Relaxed structures: P63/mmc RhTe(10-10) on P63/mmc PdTe(10-10)

1 cell of RhTe(10-10) on 1 of PdTe(10-10), with [1-210] along [1-210]; the film is strained by +4.1% and +0.3% in the plane and −2.4% along its normal. The learned potential PET-MAD placed the film on the substrate, for up to three pairs of terminations. DFT then relaxed up to 6 Å on each side of the interface, with the rest of the substrate held and the rest of the film rigid, and the same atoms of each slab alone.

The interface (8 Pd, 8 Rh and 16 Te atoms), relaxed in r2SCAN+rVV10:
32
Lattice="4.1701 0 0 0 5.7084 0 0 0 40.32" pbc="T T F"
Te 0.007 1.414 6.849
Pd 2.092 2.82 8.049
Pd 2.09 0.009 8.054
Te 0.005 4.269 9.068
Te 2.086 1.422 10.446
Pd 4.169 2.861 11.577
Pd 0 5.695 11.574
Te 2.085 4.281 12.772
Te 0 1.427 13.976
Pd 2.088 2.85 15.166
Pd 2.088 5.706 15.164
Te 0.008 4.274 16.353
Te 2.105 1.417 17.584
Pd 0.024 2.843 18.755
Pd 0.024 5.693 18.756
Te 2.115 4.262 19.999
Te 0.038 1.406 21.198
Rh 2.126 2.834 22.311
Rh 2.126 5.684 22.311
Te 0.041 4.258 23.376
Te 2.129 1.404 24.584
Rh 0.045 2.83 25.671
Rh 0.044 5.686 25.671
Te 2.129 4.257 26.769
Te 0.045 1.403 27.972
Rh 2.132 2.828 29.088
Rh 2.128 5.685 29.088
Te 0.044 4.257 30.099
Te 2.124 1.402 31.423
Rh 0.039 2.874 32.302
Rh 0.043 5.632 32.305
Te 2.122 4.255 33.476

The strained slab of P63/mmc RhTe(10-10) alone (8 Rh and 8 Te atoms), relaxed in r2SCAN+rVV10:
16
Lattice="4.1701 0 0 0 5.7084 0 0 0 25.6" pbc="T T F"
Te 0.048 1.399 6.723
Rh 2.137 2.799 7.88
Rh 2.131 5.707 7.881
Te 0.049 4.253 8.764
Te 2.136 1.399 10.066
Rh 0.051 2.824 11.107
Rh 0.05 5.684 11.106
Te 2.136 4.254 12.198
Te 0.052 1.4 13.402
Rh 2.139 2.824 14.518
Rh 2.136 5.681 14.518
Te 0.051 4.253 15.529
Te 2.132 1.398 16.853
Rh 0.047 2.871 17.731
Rh 0.05 5.628 17.734
Te 2.129 4.252 18.906
